Relaxed structures from a DFT study of these cases:
- Zn (P63/mmc)
- pseudomorphic Zn on Ir(110)

They can include metastable forms and reference structures, such as a clean host or a free molecule. Learned potentials proposed many of the starting structures, and made any amorphous part.

Whole layers (Ir11Zn), relaxed in r2SCAN+rVV10 with the first 3 atoms held:
12
Lattice="2.7111 0 0 0 3.834 0 0 0 35.6" pbc="T T F"
Ir 0 0 2
Ir 1.355 1.917 3.355
Ir 0 0 4.711
Ir 1.355 1.917 6.076
Ir 0 0 7.393
Ir 1.355 1.917 8.775
Ir 0 0 10.118
Ir 1.355 1.917 11.454
Ir 0 0 12.837
Ir 1.355 1.917 14.171
Ir 0 0 15.546
Zn 1.355 1.917 16.769

Whole layers (Ir11Zn), relaxed in PBEsol with the first 3 atoms held:
12
Lattice="2.7085 0 0 0 3.8304 0 0 0 35.5665" pbc="T T F"
Ir 0 0 1.998
Ir 1.354 1.915 3.352
Ir 0 0 4.707
Ir 1.354 1.915 6.066
Ir 0 0 7.386
Ir 1.354 1.915 8.764
Ir 0 0 10.106
Ir 1.354 1.915 11.443
Ir 0 0 12.821
Ir 1.354 1.915 14.154
Ir 0 0 15.523
Zn 1.354 1.915 16.752

Whole layers (Ir11Zn), relaxed in rev-vdW-DF2 with the first 3 atoms held:
12
Lattice="2.7288 0 0 0 3.8591 0 0 0 35.8332" pbc="T T F"
Ir 0 0 2.013
Ir 1.364 1.93 3.377
Ir 0 0 4.742
Ir 1.364 1.93 6.114
Ir 0 0 7.441
Ir 1.364 1.93 8.831
Ir 0 0 10.182
Ir 1.364 1.93 11.528
Ir 0 0 12.917
Ir 1.364 1.93 14.263
Ir 0 0 15.64
Zn 1.364 1.93 16.895

Whole layers (Ir11Zn), relaxed in RPBE with the first 3 atoms held:
12
Lattice="2.7481 0 0 0 3.8864 0 0 0 36.0866" pbc="T T F"
Ir 0 0 2.027
Ir 1.374 1.943 3.401
Ir 0 0 4.775
Ir 1.374 1.943 6.159
Ir 0 0 7.492
Ir 1.374 1.943 8.894
Ir 0 0 10.255
Ir 1.374 1.943 11.609
Ir 2.748 0 13.009
Ir 1.373 1.943 14.365
Ir 2.748 0 15.75
Zn 1.374 1.943 17.026

Whole layers (Ir11Zn2), relaxed in PBEsol with the first 3 atoms held:
13
Lattice="2.7085 0 0 0 3.8304 0 0 0 35.5665" pbc="T T F"
Ir 0 0 1.998
Ir 1.354 1.915 3.352
Ir 0 0 4.707
Ir 1.354 1.915 6.063
Ir 2.708 0 7.39
Ir 1.354 1.915 8.758
Ir 2.708 0 10.106
Ir 1.354 1.915 11.452
Ir 2.708 0 12.813
Ir 1.354 1.915 14.162
Ir 0 0 15.512
Zn 1.355 1.915 16.845
Zn 0.004 0 18.164

Whole layers (Ir11Zn2), relaxed in rev-vdW-DF2 with the first 3 atoms held:
13
Lattice="2.7288 0 0 0 3.8591 0 0 0 35.8332" pbc="T T F"
Ir 0 0 2.013
Ir 1.364 1.93 3.377
Ir 0 0 4.742
Ir 1.365 1.93 6.111
Ir 0.001 0 7.446
Ir 1.366 1.93 8.825
Ir 0.002 0 10.182
Ir 1.366 1.93 11.537
Ir 0.002 0 12.911
Ir 1.366 1.93 14.266
Ir 0.001 0 15.635
Zn 1.366 1.93 16.958
Zn 0.002 0 18.358

Whole layers (Ir11Zn2), relaxed in RPBE with the first 3 atoms held:
13
Lattice="2.7481 0 0 0 3.8864 0 0 0 36.0866" pbc="T T F"
Ir 0 0 2.027
Ir 1.374 1.943 3.401
Ir 0 0 4.775
Ir 1.373 1.943 6.156
Ir 2.747 0 7.498
Ir 1.373 1.943 8.888
Ir 2.746 0 10.255
Ir 1.372 1.943 11.618
Ir 2.745 0 13.002
Ir 1.371 1.943 14.368
Ir 2.745 0 15.742
Zn 1.37 1.943 17.091
Zn 2.743 0 18.546

Whole layers (Ir11Zn2), relaxed in r2SCAN+rVV10 with the first 3 atoms held:
13
Lattice="2.7111 0 0 0 3.834 0 0 0 35.6" pbc="T T F"
Ir 0 0 2
Ir 1.355 1.917 3.355
Ir 0 0 4.711
Ir 1.356 1.917 6.072
Ir 0 0 7.397
Ir 1.356 1.917 8.767
Ir 0 0 10.116
Ir 1.355 1.917 11.463
Ir 0 0 12.825
Ir 1.356 1.917 14.178
Ir 0.001 0 15.532
Zn 1.357 1.917 16.861
Zn 0.003 0 18.175

Whole layers (Ir11Zn2), relaxed in r2SCAN+rVV10 with the first 3 atoms held:
13
Lattice="2.7111 0 0 0 3.834 0 0 0 35.6" pbc="T T F"
Ir 0 0 2
Ir 1.355 1.917 3.355
Ir 0 0 4.711
Ir 1.355 1.917 6.073
Ir 0 0 7.397
Ir 1.355 1.917 8.77
Ir 0 0 10.122
Ir 1.355 1.917 11.459
Ir 0 0 12.841
Ir 1.355 1.917 14.16
Ir 0 0 15.559
Zn 1.355 1.917 16.753
Zn 1.355 0 18.364

Whole layers (Ir11Zn2), relaxed in r2SCAN+rVV10 with the first 3 atoms held:
13
Lattice="2.7111 0 0 0 3.834 0 0 0 35.6" pbc="T T F"
Ir 0 0 2
Ir 1.355 1.917 3.355
Ir 0 0 4.711
Ir 1.355 1.917 6.076
Ir 0 0 7.394
Ir 1.355 1.917 8.773
Ir 0 0 10.119
Ir 1.355 1.917 11.468
Ir 0 0 12.829
Ir 1.355 1.917 14.183
Ir 0 0 15.477
Zn 0 1.917 17.15
Zn 1.355 0 17.835

Whole layers (Ir11Zn2), relaxed in r2SCAN+rVV10 with the first 3 atoms held:
13
Lattice="2.7111 0 0 0 3.834 0 0 0 35.6" pbc="T T F"
Ir 0 0 2
Ir 1.355 1.917 3.355
Ir 0 0 4.711
Ir 1.355 1.917 6.074
Ir 0 0 7.393
Ir 1.355 1.917 8.771
Ir 0 0 10.112
Ir 1.355 1.917 11.467
Ir 0 0 12.812
Ir 1.355 1.917 14.205
Ir 0 0 15.464
Zn 0 1.917 17.018
Zn 0 0 18.563

Whole layers (Ir11Zn3), relaxed in PBEsol with the first 3 atoms held:
14
Lattice="2.7085 0 0 0 3.8304 0 0 0 35.5665" pbc="T T F"
Ir 0 0 1.998
Ir 1.354 1.915 3.352
Ir 0 0 4.707
Ir 1.354 1.915 6.067
Ir 2.708 0 7.383
Ir 1.353 1.915 8.762
Ir 2.707 0 10.105
Ir 1.353 1.915 11.442
Ir 2.707 0 12.83
Ir 1.353 1.915 14.158
Ir 2.707 0 15.534
Zn 1.354 1.915 16.758
Zn 0.001 0 18.251
Zn 1.356 1.915 19.44

Whole layers (Ir11Zn3), relaxed in rev-vdW-DF2 with the first 3 atoms held:
14
Lattice="2.7288 0 0 0 3.8591 0 0 0 35.8332" pbc="T T F"
Ir 0 0 2.013
Ir 1.364 1.93 3.377
Ir 0 0 4.742
Ir 1.364 1.93 6.115
Ir 2.728 0 7.44
Ir 1.363 1.93 8.829
Ir 2.728 0 10.183
Ir 1.363 1.93 11.529
Ir 2.727 0 12.927
Ir 1.362 1.93 14.265
Ir 2.726 0 15.653
Zn 1.363 1.93 16.89
Zn 2.728 0 18.394
Zn 1.364 1.93 19.675

Whole layers (Ir11Zn3), relaxed in RPBE with the first 3 atoms held:
14
Lattice="2.7481 0 0 0 3.8864 0 0 0 36.0866" pbc="T T F"
Ir 0 0 2.027
Ir 1.374 1.943 3.401
Ir 0 0 4.775
Ir 1.373 1.943 6.159
Ir 2.747 0 7.491
Ir 1.373 1.943 8.891
Ir 2.747 0 10.255
Ir 1.372 1.943 11.61
Ir 2.746 0 13.017
Ir 1.372 1.943 14.366
Ir 2.746 0 15.756
Zn 1.372 1.943 17.027
Zn 2.746 0 18.561
Zn 1.372 1.943 19.913

Whole layers (Ir11Zn3), relaxed in r2SCAN+rVV10 with the first 3 atoms held:
14
Lattice="2.7111 0 0 0 3.834 0 0 0 35.6" pbc="T T F"
Ir 0 0 2
Ir 1.355 1.917 3.355
Ir 0 0 4.711
Ir 1.355 1.917 6.077
Ir 0 0 7.391
Ir 1.355 1.917 8.773
Ir 0 0 10.12
Ir 1.355 1.917 11.448
Ir 0 0 12.852
Ir 1.355 1.917 14.153
Ir 0 0 15.586
Zn 1.355 1.917 16.691
Zn 1.359 0 18.282
Zn 0.004 1.917 19.167

Whole layers (Ir11Zn3), relaxed in r2SCAN+rVV10 with the first 3 atoms held:
14
Lattice="2.7111 0 0 0 3.834 0 0 0 35.6" pbc="T T F"
Ir 0 0 2
Ir 1.355 1.917 3.355
Ir 0 0 4.711
Ir 1.355 1.917 6.077
Ir 0 0 7.394
Ir 1.355 1.917 8.772
Ir 0 0 10.12
Ir 1.355 1.917 11.453
Ir 0 0 12.853
Ir 1.355 1.917 14.157
Ir 0 0 15.59
Zn 1.355 1.917 16.706
Zn 1.355 0 18.163
Zn 1.355 1.917 19.757

Whole layers (Ir11Zn3), relaxed in r2SCAN+rVV10 with the first 3 atoms held:
14
Lattice="2.7111 0 0 0 3.834 0 0 0 35.6" pbc="T T F"
Ir 0 0 2
Ir 1.355 1.917 3.355
Ir 0 0 4.711
Ir 1.356 1.917 6.077
Ir 0.001 0 7.391
Ir 1.357 1.917 8.773
Ir 0.001 0 10.117
Ir 1.357 1.917 11.454
Ir 0.002 0 12.845
Ir 1.357 1.917 14.174
Ir 0.002 0 15.555
Zn 1.358 1.917 16.769
Zn 0.004 0 18.272
Zn 1.359 1.917 19.446

Whole layers (Ir11Zn3), relaxed in r2SCAN+rVV10 with the first 3 atoms held:
14
Lattice="2.7111 0 0 0 3.834 0 0 0 35.6" pbc="T T F"
Ir 0 0 2
Ir 1.355 1.917 3.355
Ir 0 0 4.711
Ir 1.355 1.917 6.077
Ir 0 0 7.393
Ir 1.355 1.917 8.775
Ir 0 0 10.117
Ir 1.355 1.917 11.466
Ir 0 0 12.831
Ir 1.355 1.917 14.19
Ir 0 0 15.483
Zn 0 1.917 17.055
Zn 1.355 0 17.936
Zn 1.355 1.917 19.746

Whole layers (Ir11Zn3), relaxed in r2SCAN+rVV10 with the first 3 atoms held:
14
Lattice="2.7111 0 0 0 3.834 0 0 0 35.6" pbc="T T F"
Ir 0 0 2
Ir 1.355 1.917 3.355
Ir 0 0 4.711
Ir 1.355 1.917 6.078
Ir 0 0 7.388
Ir 1.355 1.917 8.774
Ir 0 0 10.116
Ir 1.355 1.917 11.463
Ir 0 0 12.829
Ir 1.355 1.917 14.208
Ir 0 0 15.465
Zn 0 1.917 16.96
Zn 0 0 18.538
Zn 1.355 1.917 19.461

Whole layers (Ir11Zn3), relaxed in r2SCAN+rVV10 with the first 3 atoms held:
14
Lattice="2.7111 0 0 0 3.834 0 0 0 35.6" pbc="T T F"
Ir 0 0 2
Ir 1.355 1.917 3.355
Ir 0 0 4.711
Ir 1.355 1.917 6.076
Ir 0 0 7.392
Ir 1.355 1.917 8.775
Ir 0 0 10.115
Ir 1.355 1.917 11.469
Ir 0 0 12.828
Ir 1.355 1.917 14.199
Ir 0 0 15.472
Zn 0 1.917 16.982
Zn 0 0 18.445
Zn 0 1.917 20.067

Whole layers (Ir11Zn, net moment 0.5 μB), relaxed in r2SCAN+rVV10 with the first 3 atoms held:
12
Lattice="2.7111 0 0 0 3.834 0 0 0 35.6" pbc="T T F"
Ir 0 0 2
Ir 1.355 1.917 3.355
Ir 0 0 4.711
Ir 1.355 1.917 6.068
Ir 0 0 7.41
Ir 1.355 1.917 8.754
Ir 0 0 10.117
Ir 1.355 1.917 11.5
Ir 0 0 12.856
Ir 1.355 1.917 14.177
Zn 0 0 15.655
Ir 1.355 1.917 16.691

Whole layers (Ir11Zn), relaxed in PBEsol with the first 3 atoms held:
12
Lattice="2.7085 0 0 0 3.8304 0 0 0 35.5665" pbc="T T F"
Ir 0 0 1.998
Ir 1.354 1.915 3.352
Ir 0 0 4.707
Ir 1.354 1.915 6.057
Ir 0 0 7.397
Ir 1.354 1.915 8.742
Ir 0 0 10.1
Ir 1.354 1.915 11.48
Ir 0 0 12.834
Ir 1.354 1.915 14.151
Zn 0 0 15.63
Ir 1.354 1.915 16.664

Whole layers (Ir11Zn), relaxed in rev-vdW-DF2 with the first 3 atoms held:
12
Lattice="2.7288 0 0 0 3.8591 0 0 0 35.8332" pbc="T T F"
Ir 0 0 2.013
Ir 1.364 1.93 3.377
Ir 0 0 4.742
Ir 1.364 1.93 6.104
Ir 0 0 7.454
Ir 1.364 1.93 8.808
Ir 0 0 10.176
Ir 1.364 1.93 11.568
Ir 0 0 12.932
Ir 1.364 1.93 14.259
Zn 0 0 15.755
Ir 1.364 1.93 16.797

Whole layers (Ir11Zn), relaxed in RPBE with the first 3 atoms held:
12
Lattice="2.7481 0 0 0 3.8864 0 0 0 36.0866" pbc="T T F"
Ir 0 0 2.027
Ir 1.374 1.943 3.401
Ir 0 0 4.775
Ir 1.374 1.943 6.148
Ir 0 0 7.505
Ir 1.375 1.943 8.869
Ir 0.001 0 10.247
Ir 1.375 1.943 11.65
Ir 0.001 0 13.018
Ir 1.376 1.943 14.361
Zn 0.002 0 15.871
Ir 1.376 1.943 16.921
